Relaxed structures from a DFT study of interstitial C at the 1/2⟨110⟩ edge dislocation in Ir (Fm-3m)

They can include metastable forms and reference structures, such as a clean host or a free molecule. Learned potentials proposed many of the starting structures, and made any amorphous part.

The defect in the dipole's cell (CIr744), relaxed in PBEsol with the first 502 atoms held:
745
Lattice="42.242 0 0 0.0701 26.5451 2.3458 0 0 9.383" pbc="T T T"
Ir 2.668 1.22 0.73
Ir 16.853 1.278 0.72
Ir 5.489 1.352 0.706
Ir 8.315 1.439 0.677
Ir 11.181 1.449 0.669
Ir 14.026 1.4 0.69
Ir 28.224 7.383 0.734
Ir 30.926 7.353 0.733
Ir 33.63 7.372 0.733
Ir 36.332 7.435 0.734
Ir 25.526 7.457 0.736
Ir 39.026 7.532 0.736
Ir 22.84 7.565 0.741
Ir 41.702 7.654 0.747
Ir 36.507 0.834 0.788
Ir 39.303 0.955 0.769
Ir 42.103 1.085 0.75
Ir 20.177 7.7 0.76
Ir 2.107 7.796 0.775
Ir 17.555 7.863 0.803
Ir 4.707 7.96 0.83
Ir 7.276 8.044 0.896
Ir 9.841 8.022 0.949
Ir 12.414 8.031 0.931
Ir 14.977 8.009 0.867
Ir 6.8 3.602 1.431
Ir 9.733 3.622 1.377
Ir 12.665 3.618 1.392
Ir 37.836 3.08 1.538
Ir 21.181 3.238 1.515
Ir 40.616 3.198 1.523
Ir 1.162 3.329 1.503
Ir 18.383 3.382 1.49
Ir 3.962 3.468 1.474
Ir 15.565 3.534 1.456
Ir 26.924 9.634 1.507
Ir 29.598 9.582 1.502
Ir 32.273 9.576 1.502
Ir 34.949 9.616 1.505
Ir 24.257 9.728 1.515
Ir 37.622 9.698 1.511
Ir 40.283 9.813 1.522
Ir 0.686 9.95 1.541
Ir 21.604 9.854 1.529
Ir 40.096 16.521 1.542
Ir 35.063 2.984 1.55
Ir 18.97 10.005 1.554
Ir 3.313 10.1 1.57
Ir 5.931 10.223 1.606
Ir 13.737 10.248 1.623
Ir 16.351 10.158 1.589
Ir 8.541 10.271 1.633
Ir 11.137 10.272 1.638
Ir 0.492 16.664 1.564
Ir 3.149 16.787 1.577
Ir 16.514 16.827 1.579
Ir 5.818 16.881 1.584
Ir 8.494 16.936 1.588
Ir 11.169 16.945 1.59
Ir 13.844 16.908 1.586
Ir 8.284 5.759 2.011
Ir 11.192 5.761 1.983
Ir 14.15 5.728 2.069
Ir 17.116 5.632 2.23
Ir 5.264 5.703 2.182
Ir 30.916 5.138 2.314
Ir 25.435 5.249 2.306
Ir 28.178 5.171 2.312
Ir 33.652 5.159 2.313
Ir 36.393 5.227 2.308
Ir 39.138 5.327 2.3
Ir 22.684 5.359 2.296
Ir 41.892 5.447 2.288
Ir 19.923 5.49 2.277
Ir 2.424 5.579 2.26
Ir 36.253 11.873 2.282
Ir 38.904 11.98 2.296
Ir 41.544 12.115 2.315
Ir 20.355 12.164 2.323
Ir 1.937 12.261 2.339
Ir 38.68 18.671 2.3
Ir 41.312 18.822 2.337
Ir 40.864 25.39 2.347
Ir 1.424 25.523 2.329
Ir 4.221 25.648 2.309
Ir 7.017 25.749 2.291
Ir 15.44 25.696 2.301
Ir 9.823 25.798 2.282
Ir 12.638 25.779 2.285
Ir 17.726 12.317 2.352
Ir 4.569 12.395 2.368
Ir 15.094 12.433 2.383
Ir 7.204 12.476 2.398
Ir 9.835 12.503 2.415
Ir 12.462 12.49 2.409
Ir 1.739 18.95 2.353
Ir 4.428 19.056 2.357
Ir 7.128 19.131 2.358
Ir 15.235 19.091 2.356
Ir 9.832 19.166 2.358
Ir 12.534 19.152 2.358
Ir 38.052 25.254 2.368
Ir 6.901 1.404 3.036
Ir 12.611 1.437 3.022
Ir 9.741 1.451 3.015
Ir 37.904 0.892 3.124
Ir 40.702 1.019 3.105
Ir 1.263 1.153 3.086
Ir 18.266 1.205 3.077
Ir 4.078 1.289 3.065
Ir 15.44 1.345 3.052
Ir 26.874 7.415 3.08
Ir 29.575 7.362 3.079
Ir 32.278 7.357 3.079
Ir 34.981 7.399 3.079
Ir 24.181 7.507 3.083
Ir 37.68 7.48 3.08
Ir 21.505 7.63 3.094
Ir 40.367 7.59 3.086
Ir 0.788 7.722 3.104
Ir 18.86 7.777 3.123
Ir 3.413 7.877 3.145
Ir 37.529 14.145 3.074
Ir 40.161 14.284 3.102
Ir 0.554 14.429 3.126
Ir 3.196 14.561 3.144
Ir 16.465 14.604 3.149
Ir 0.226 21.094 3.146
Ir 2.979 21.211 3.135
Ir 5.723 21.307 3.128
Ir 13.938 21.339 3.125
Ir 16.682 21.254 3.132
Ir 8.463 21.368 3.123
Ir 11.2 21.38 3.123
Ir 16.264 7.949 3.179
Ir 5.994 8.019 3.209
Ir 13.695 8.034 3.247
Ir 5.849 14.661 3.157
Ir 8.505 14.715 3.168
Ir 11.159 14.723 3.171
Ir 13.813 14.687 3.163
Ir 39.701 20.963 3.17
Ir 8.557 8.041 3.273
Ir 11.129 8.018 3.297
Ir 8.262 3.624 3.741
Ir 11.193 3.619 3.722
Ir 19.783 3.308 3.849
Ir 2.56 3.398 3.836
Ir 5.374 3.54 3.803
Ir 16.979 3.456 3.82
Ir 14.134 3.597 3.773
Ir 28.261 9.602 3.85
Ir 30.936 9.573 3.847
Ir 33.611 9.59 3.849
Ir 36.449 3.028 3.89
Ir 39.225 3.137 3.877
Ir 42.009 3.262 3.859
Ir 25.59 9.676 3.856
Ir 36.286 9.652 3.853
Ir 22.928 9.787 3.867
Ir 38.954 9.752 3.861
Ir 20.285 9.927 3.886
Ir 41.608 9.879 3.876
Ir 2.001 10.024 3.9
Ir 17.659 10.085 3.916
Ir 4.623 10.17 3.934
Ir 38.783 16.446 3.872
Ir 41.413 16.594 3.9
Ir 1.818 16.728 3.917
Ir 4.482 16.838 3.927
Ir 7.156 16.914 3.933
Ir 9.832 16.946 3.935
Ir 12.507 16.933 3.934
Ir 15.18 16.873 3.929
Ir 40.962 23.214 3.93
Ir 1.507 23.342 3.911
Ir 4.286 23.459 3.897
Ir 7.058 23.548 3.886
Ir 15.374 23.501 3.892
Ir 9.83 23.593 3.882
Ir 12.601 23.575 3.884
Ir 15.043 10.213 3.953
Ir 7.238 10.257 3.968
Ir 9.84 10.274 3.984
Ir 12.435 10.265 3.979
Ir 9.744 5.763 4.33
Ir 6.777 5.737 4.43
Ir 12.648 5.752 4.35
Ir 15.676 5.691 4.517
Ir 24.061 5.301 4.647
Ir 37.765 5.274 4.65
Ir 21.305 5.423 4.634
Ir 40.514 5.385 4.641
Ir 1.031 5.513 4.623
Ir 3.833 5.646 4.58
Ir 18.526 5.561 4.604
Ir 34.925 11.836 4.621
Ir 37.58 11.921 4.634
Ir 5.619 25.703 4.646
Ir 14.04 25.745 4.637
Ir 8.418 25.781 4.63
Ir 11.232 25.798 4.628
Ir 29.547 5.148 4.66
Ir 32.284 5.142 4.66
Ir 26.807 5.205 4.655
Ir 35.022 5.188 4.657
Ir 40.225 12.045 4.651
Ir 0.62 12.187 4.672
Ir 19.04 12.241 4.683
Ir 3.253 12.332 4.699
Ir 5.886 12.443 4.729
Ir 16.41 12.382 4.713
Ir 13.778 12.468 4.744
Ir 39.99 18.75 4.668
Ir 0.401 18.888 4.692
Ir 3.081 19.006 4.701
Ir 16.582 19.046 4.701
Ir 5.777 19.098 4.703
Ir 13.885 19.127 4.703
Ir 8.48 19.154 4.704
Ir 11.183 19.165 4.704
Ir 39.46 25.323 4.703
Ir 42.266 25.457 4.684
Ir 2.823 25.587 4.665
Ir 16.84 25.638 4.656
Ir 8.52 12.495 4.755
Ir 11.148 12.501 4.761
Ir 42.103 1.085 5.442
Ir 2.668 1.22 5.422
Ir 16.853 1.279 5.411
Ir 5.489 1.353 5.398
Ir 8.315 1.439 5.369
Ir 11.181 1.449 5.36
Ir 14.027 1.4 5.381
Ir 28.224 7.383 5.425
Ir 30.926 7.353 5.424
Ir 33.63 7.372 5.425
Ir 36.332 7.435 5.425
Ir 25.526 7.457 5.427
Ir 39.026 7.532 5.428
Ir 22.84 7.565 5.433
Ir 41.702 7.653 5.439
Ir 38.845 14.211 5.434
Ir 36.507 0.834 5.479
Ir 39.303 0.955 5.46
Ir 20.177 7.7 5.451
Ir 2.107 7.796 5.467
Ir 17.555 7.863 5.494
Ir 4.706 7.96 5.521
Ir 41.478 14.357 5.46
Ir 1.874 14.498 5.481
Ir 17.789 14.546 5.487
Ir 4.521 14.617 5.497
Ir 7.177 14.694 5.509
Ir 9.832 14.725 5.517
Ir 12.485 14.711 5.514
Ir 15.139 14.652 5.502
Ir 41.089 21.03 5.501
Ir 1.604 21.155 5.486
Ir 4.352 21.263 5.477
Ir 7.094 21.343 5.471
Ir 15.309 21.3 5.474
Ir 9.832 21.38 5.468
Ir 12.568 21.366 5.469
Ir 7.276 8.044 5.588
Ir 9.841 8.022 5.641
Ir 12.414 8.031 5.622
Ir 14.977 8.009 5.559
Ir 15.564 3.534 6.148
Ir 6.8 3.602 6.122
Ir 9.733 3.622 6.068
Ir 12.665 3.618 6.084
Ir 35.063 2.984 6.241
Ir 37.836 3.08 6.229
Ir 21.181 3.238 6.207
Ir 40.616 3.198 6.214
Ir 1.162 3.329 6.194
Ir 18.384 3.381 6.181
Ir 3.962 3.468 6.166
Ir 26.924 9.634 6.198
Ir 29.598 9.582 6.194
Ir 32.273 9.576 6.193
Ir 34.949 9.616 6.197
Ir 24.257 9.728 6.206
Ir 37.622 9.698 6.203
Ir 40.283 9.813 6.213
Ir 0.686 9.95 6.232
Ir 21.604 9.854 6.221
Ir 18.97 10.005 6.245
Ir 40.096 16.521 6.234
Ir 2.897 23.403 6.249
Ir 16.763 23.449 6.244
Ir 5.673 23.508 6.236
Ir 13.988 23.544 6.232
Ir 8.444 23.577 6.229
Ir 11.215 23.592 6.228
Ir 3.313 10.1 6.262
Ir 5.931 10.223 6.298
Ir 13.737 10.248 6.314
Ir 16.351 10.158 6.28
Ir 8.541 10.271 6.324
Ir 11.137 10.272 6.33
Ir 0.492 16.664 6.256
Ir 3.149 16.787 6.269
Ir 16.514 16.827 6.271
Ir 5.818 16.881 6.276
Ir 8.494 16.936 6.28
Ir 11.169 16.945 6.281
Ir 13.844 16.908 6.277
Ir 39.565 23.145 6.288
Ir 0.115 23.28 6.266
Ir 8.284 5.759 6.702
Ir 11.192 5.761 6.675
Ir 14.15 5.728 6.76
Ir 17.116 5.632 6.922
Ir 5.264 5.703 6.873
Ir 30.916 5.138 7.006
Ir 25.435 5.249 6.998
Ir 28.178 5.17 7.004
Ir 33.652 5.159 7.005
Ir 36.393 5.227 7
Ir 39.138 5.327 6.992
Ir 22.684 5.359 6.987
Ir 41.892 5.447 6.98
Ir 19.923 5.49 6.968
Ir 2.424 5.579 6.952
Ir 36.253 11.873 6.973
Ir 38.904 11.98 6.988
Ir 41.544 12.115 7.006
Ir 20.355 12.164 7.015
Ir 1.936 12.261 7.031
Ir 17.726 12.317 7.043
Ir 38.68 18.671 6.992
Ir 41.312 18.822 7.029
Ir 1.739 18.95 7.044
Ir 4.428 19.056 7.048
Ir 7.128 19.131 7.049
Ir 15.235 19.091 7.048
Ir 9.832 19.166 7.05
Ir 12.534 19.152 7.049
Ir 40.864 25.39 7.039
Ir 1.424 25.523 7.02
Ir 4.221 25.648 7.001
Ir 7.017 25.749 6.983
Ir 15.441 25.696 6.992
Ir 9.823 25.798 6.973
Ir 12.638 25.779 6.977
Ir 4.569 12.395 7.059
Ir 15.094 12.433 7.075
Ir 7.204 12.476 7.089
Ir 9.835 12.503 7.106
Ir 12.462 12.49 7.101
Ir 38.052 25.254 7.06
Ir 15.44 1.345 7.743
Ir 6.901 1.405 7.728
Ir 12.611 1.437 7.714
Ir 9.741 1.451 7.706
Ir 37.904 0.892 7.816
Ir 40.702 1.019 7.797
Ir 1.264 1.153 7.778
Ir 18.266 1.205 7.769
Ir 4.078 1.289 7.756
Ir 26.874 7.415 7.772
Ir 29.575 7.362 7.77
Ir 32.278 7.357 7.77
Ir 34.981 7.399 7.771
Ir 24.181 7.507 7.775
Ir 37.68 7.48 7.772
Ir 21.505 7.63 7.786
Ir 40.367 7.59 7.777
Ir 0.788 7.722 7.796
Ir 18.86 7.777 7.815
Ir 3.413 7.877 7.837
Ir 37.529 14.145 7.766
Ir 40.161 14.284 7.794
Ir 0.554 14.429 7.817
Ir 3.196 14.561 7.835
Ir 16.465 14.604 7.841
Ir 5.849 14.661 7.849
Ir 0.226 21.094 7.838
Ir 2.979 21.211 7.827
Ir 5.723 21.307 7.819
Ir 13.938 21.339 7.817
Ir 16.682 21.254 7.824
Ir 8.463 21.368 7.815
Ir 11.2 21.38 7.814
Ir 16.264 7.949 7.87
Ir 5.994 8.019 7.9
Ir 13.695 8.034 7.938
Ir 8.505 14.715 7.86
Ir 11.159 14.723 7.863
Ir 13.813 14.687 7.855
Ir 39.701 20.963 7.862
Ir 8.558 8.041 7.964
Ir 11.129 8.018 7.988
Ir 8.262 3.625 8.433
Ir 11.194 3.619 8.413
Ir 19.783 3.308 8.541
Ir 2.56 3.398 8.527
Ir 5.374 3.54 8.494
Ir 16.979 3.456 8.511
Ir 14.134 3.597 8.465
Ir 28.261 9.602 8.542
Ir 30.935 9.573 8.539
Ir 33.611 9.59 8.54
Ir 25.59 9.676 8.547
Ir 36.286 9.652 8.545
Ir 36.449 3.028 8.582
Ir 39.225 3.137 8.568
Ir 42.009 3.262 8.551
Ir 22.928 9.787 8.558
Ir 38.954 9.752 8.553
Ir 20.285 9.927 8.577
Ir 41.608 9.879 8.567
Ir 2.001 10.024 8.591
Ir 17.659 10.085 8.608
Ir 4.623 10.17 8.625
Ir 15.043 10.213 8.644
Ir 38.783 16.446 8.564
Ir 41.413 16.594 8.592
Ir 1.818 16.728 8.609
Ir 4.482 16.838 8.619
Ir 7.156 16.914 8.624
Ir 9.832 16.946 8.627
Ir 12.507 16.933 8.625
Ir 15.18 16.873 8.62
Ir 40.962 23.214 8.622
Ir 1.507 23.342 8.603
Ir 4.286 23.459 8.588
Ir 7.058 23.548 8.577
Ir 15.374 23.501 8.583
Ir 9.83 23.593 8.574
Ir 12.601 23.575 8.575
Ir 7.238 10.257 8.659
Ir 9.84 10.274 8.675
Ir 12.435 10.265 8.671
Ir 9.744 5.764 9.022
Ir 12.648 5.752 9.041
Ir 6.776 5.737 9.122
Ir 15.676 5.691 9.209
Ir 26.807 5.205 9.347
Ir 35.022 5.188 9.348
Ir 24.061 5.301 9.339
Ir 37.765 5.274 9.342
Ir 21.305 5.423 9.326
Ir 40.515 5.385 9.332
Ir 1.031 5.513 9.315
Ir 3.833 5.646 9.271
Ir 18.526 5.561 9.295
Ir 34.925 11.836 9.313
Ir 37.58 11.921 9.326
Ir 40.225 12.045 9.342
Ir 16.84 25.638 9.348
Ir 5.619 25.703 9.337
Ir 14.04 25.745 9.329
Ir 8.418 25.781 9.322
Ir 11.232 25.798 9.319
Ir 29.547 5.148 9.351
Ir 32.284 5.142 9.352
Ir 0.62 12.187 9.363
Ir 19.04 12.241 9.374
Ir 3.253 12.332 9.39
Ir 5.886 12.443 9.421
Ir 16.41 12.382 9.404
Ir 8.52 12.495 9.446
Ir 13.777 12.468 9.436
Ir 39.99 18.75 9.36
Ir 0.401 18.888 9.384
Ir 3.081 19.006 9.393
Ir 16.582 19.046 9.392
Ir 5.777 19.098 9.395
Ir 13.885 19.127 9.395
Ir 8.48 19.154 9.395
Ir 11.183 19.165 9.395
Ir 39.46 25.323 9.395
Ir 42.266 25.457 9.375
Ir 2.823 25.587 9.356
Ir 11.148 12.501 9.452
Ir 38.845 14.211 10.126
Ir 41.478 14.357 10.152
Ir 1.874 14.498 10.172
Ir 17.789 14.546 10.179
Ir 4.521 14.617 10.188
Ir 7.177 14.694 10.201
Ir 9.832 14.725 10.209
Ir 12.485 14.711 10.206
Ir 15.139 14.652 10.194
Ir 41.089 21.03 10.192
Ir 1.604 21.155 10.178
Ir 4.352 21.263 10.168
Ir 7.094 21.343 10.162
Ir 15.309 21.3 10.166
Ir 9.832 21.38 10.16
Ir 12.568 21.366 10.161
Ir 2.897 23.403 10.941
Ir 16.763 23.449 10.936
Ir 5.673 23.508 10.928
Ir 13.988 23.544 10.924
Ir 8.444 23.577 10.92
Ir 11.215 23.592 10.92
Ir 39.565 23.145 10.979
Ir 0.115 23.28 10.957
Ir 19.668 1.139 0.74
Ir 28.096 0.719 0.772
Ir 30.904 0.699 0.799
Ir 33.719 0.756 0.797
Ir 25.287 0.86 0.764
Ir 22.479 1 0.75
Ir 29.521 2.92 1.544
Ir 26.756 2.99 1.534
Ir 23.97 3.112 1.526
Ir 29.655 16.24 1.472
Ir 32.25 16.227 1.472
Ir 27.051 16.285 1.498
Ir 34.857 16.263 1.49
Ir 24.433 16.414 1.523
Ir 37.472 16.374 1.515
Ir 21.809 16.567 1.549
Ir 32.29 2.927 1.551
Ir 19.171 16.709 1.567
Ir 33.526 18.444 2.216
Ir 28.406 18.457 2.235
Ir 30.967 18.477 2.179
Ir 28.287 11.817 2.279
Ir 30.941 11.79 2.271
Ir 33.596 11.808 2.275
Ir 25.635 11.901 2.29
Ir 22.989 12.019 2.303
Ir 25.832 18.546 2.272
Ir 36.09 18.518 2.261
Ir 23.233 18.727 2.314
Ir 20.588 18.864 2.338
Ir 26.653 25.131 2.344
Ir 23.841 25.304 2.341
Ir 21.031 25.447 2.329
Ir 18.233 25.577 2.317
Ir 17.922 18.991 2.352
Ir 29.618 25.006 2.405
Ir 32.428 25.076 2.409
Ir 35.263 25.154 2.396
Ir 29.634 14.016 3.036
Ir 32.261 14.011 3.037
Ir 29.488 0.691 3.131
Ir 26.698 0.786 3.114
Ir 35.117 0.798 3.141
Ir 23.882 0.928 3.101
Ir 21.074 1.069 3.092
Ir 34.895 14.047 3.054
Ir 27.003 14.072 3.063
Ir 24.37 14.186 3.088
Ir 21.74 14.331 3.11
Ir 19.107 14.477 3.131
Ir 24.851 20.855 3.123
Ir 22.124 21.011 3.123
Ir 19.41 21.141 3.131
Ir 32.316 0.725 3.151
Ir 36.905 20.838 3.226
Ir 34.01 20.764 3.376
Ir 31.155 20.723 3.481
Ir 28.082 20.758 3.582
Ir 30.946 16.234 3.819
Ir 33.551 16.237 3.825
Ir 28.358 16.259 3.831
Ir 36.164 16.31 3.848
Ir 30.9 2.91 3.893
Ir 25.368 3.045 3.875
Ir 28.139 2.952 3.885
Ir 33.677 2.955 3.898
Ir 22.577 3.175 3.865
Ir 25.743 16.341 3.858
Ir 23.124 16.495 3.884
Ir 20.495 16.641 3.905
Ir 17.844 16.77 3.92
Ir 26.454 22.94 3.922
Ir 23.698 23.13 3.919
Ir 20.915 23.27 3.909
Ir 18.14 23.394 3.899
Ir 35.388 22.959 3.997
Ir 38.182 23.08 3.956
Ir 29.693 22.848 4.121
Ir 32.518 22.898 4.054
Ir 32.244 18.435 4.546
Ir 29.678 18.568 4.545
Ir 29.613 11.798 4.618
Ir 32.269 11.789 4.618
Ir 26.96 11.854 4.63
Ir 24.31 11.954 4.641
Ir 27.12 18.48 4.598
Ir 34.803 18.469 4.578
Ir 37.378 18.591 4.63
Ir 24.549 18.652 4.635
Ir 21.672 12.091 4.659
Ir 21.918 18.799 4.674
Ir 19.259 18.93 4.691
Ir 28.105 25.04 4.682
Ir 33.856 25.11 4.749
Ir 25.264 25.225 4.692
Ir 36.662 25.202 4.728
Ir 22.429 25.377 4.679
Ir 19.632 25.511 4.669
Ir 31.011 25.057 4.774
Ir 22.478 1 5.443
Ir 19.668 1.139 5.431
Ir 28.32 14.041 5.392
Ir 30.95 14 5.378
Ir 33.578 14.02 5.389
Ir 25.685 14.119 5.422
Ir 36.212 14.089 5.411
Ir 23.056 14.258 5.445
Ir 28.095 0.731 5.471
Ir 30.889 0.679 5.481
Ir 33.72 0.759 5.495
Ir 25.288 0.854 5.451
Ir 20.425 14.406 5.467
Ir 26.208 20.791 5.47
Ir 23.479 20.943 5.467
Ir 38.315 20.897 5.535
Ir 20.765 21.078 5.476
Ir 18.035 21.199 5.474
Ir 35.479 20.79 5.629
Ir 32.546 20.725 5.79
Ir 29.647 20.781 5.976
Ir 29.521 2.918 6.237
Ir 32.281 2.92 6.238
Ir 26.755 2.99 6.227
Ir 23.973 3.108 6.216
Ir 29.664 16.229 6.163
Ir 32.248 16.229 6.164
Ir 27.052 16.288 6.186
Ir 34.857 16.264 6.18
Ir 24.437 16.422 6.215
Ir 37.472 16.374 6.206
Ir 21.813 16.571 6.241
Ir 27.892 22.832 6.247
Ir 19.524 23.332 6.248
Ir 19.172 16.708 6.259
Ir 36.783 23.016 6.319
Ir 25.087 23.063 6.279
Ir 22.296 23.203 6.256
Ir 31.144 22.882 6.448
Ir 33.96 22.912 6.355
Ir 28.421 18.429 6.916
Ir 33.525 18.44 6.905
Ir 30.965 18.515 6.884
Ir 28.286 11.817 6.969
Ir 30.942 11.787 6.962
Ir 33.597 11.806 6.966
Ir 25.633 11.899 6.981
Ir 22.99 12.019 6.995
Ir 36.089 18.518 6.952
Ir 25.857 18.584 6.968
Ir 23.239 18.726 7.004
Ir 20.593 18.867 7.029
Ir 17.922 18.99 7.042
Ir 26.689 25.138 7.039
Ir 23.831 25.305 7.029
Ir 21.029 25.446 7.021
Ir 18.233 25.578 7.009
Ir 29.504 24.993 7.061
Ir 32.455 25.081 7.117
Ir 35.254 25.149 7.083
Ir 29.635 14.008 7.727
Ir 32.262 14.006 7.728
Ir 34.895 14.047 7.745
Ir 29.497 0.688 7.823
Ir 32.294 0.702 7.829
Ir 26.693 0.784 7.804
Ir 35.122 0.8 7.834
Ir 23.882 0.93 7.794
Ir 21.073 1.07 7.784
Ir 27.002 14.07 7.751
Ir 24.37 14.19 7.779
Ir 21.74 14.328 7.801
Ir 19.107 14.477 7.822
Ir 27.589 20.698 7.81
Ir 24.833 20.875 7.793
Ir 22.117 21.011 7.814
Ir 19.394 21.14 7.819
Ir 36.9 20.839 7.918
Ir 34.052 20.756 8.044
Ir 31.136 20.768 8.22
Ir 28.36 16.245 8.519
Ir 30.953 16.224 8.508
Ir 33.552 16.236 8.516
Ir 25.742 16.342 8.544
Ir 36.164 16.311 8.54
Ir 28.14 2.945 8.577
Ir 30.903 2.912 8.585
Ir 33.668 2.944 8.583
Ir 25.366 3.046 8.568
Ir 22.578 3.175 8.556
Ir 23.123 16.494 8.574
Ir 20.493 16.64 8.595
Ir 17.844 16.77 8.611
Ir 29.333 22.732 8.601
Ir 26.513 22.975 8.63
Ir 23.685 23.128 8.605
Ir 38.18 23.08 8.647
Ir 20.905 23.267 8.597
Ir 18.14 23.395 8.592
Ir 32.602 22.892 8.74
Ir 35.389 22.966 8.685
Ir 32.243 18.443 9.232
Ir 29.682 18.496 9.225
Ir 29.614 11.799 9.31
Ir 32.269 11.789 9.31
Ir 26.959 11.852 9.321
Ir 24.31 11.955 9.332
Ir 27.133 18.464 9.284
Ir 34.804 18.469 9.273
Ir 37.378 18.591 9.321
Ir 24.544 18.659 9.33
Ir 21.672 12.089 9.35
Ir 21.916 18.796 9.366
Ir 19.259 18.931 9.382
Ir 28.116 25.048 9.407
Ir 30.95 24.974 9.413
Ir 25.24 25.222 9.379
Ir 36.664 25.204 9.418
Ir 22.43 25.376 9.371
Ir 19.631 25.513 9.361
Ir 33.864 25.115 9.45
Ir 28.319 14.035 10.084
Ir 30.948 14.005 10.072
Ir 33.578 14.019 10.081
Ir 25.687 14.121 10.112
Ir 36.212 14.089 10.102
Ir 23.056 14.262 10.137
Ir 26.136 20.72 10.12
Ir 20.425 14.404 10.158
Ir 23.446 20.937 10.16
Ir 38.316 20.897 10.225
Ir 20.743 21.077 10.161
Ir 18.032 21.2 10.168
Ir 35.499 20.794 10.324
Ir 32.649 20.73 10.45
Ir 29.703 20.74 10.558
Ir 22.297 23.201 10.948
Ir 19.529 23.334 10.942
C 27.837 20.983 11.014
Ir 25.067 23.041 10.954
Ir 36.787 23.02 11.012
Ir 31.17 22.852 11.084
Ir 33.982 22.925 11.068
Ir 28.028 22.974 11.05
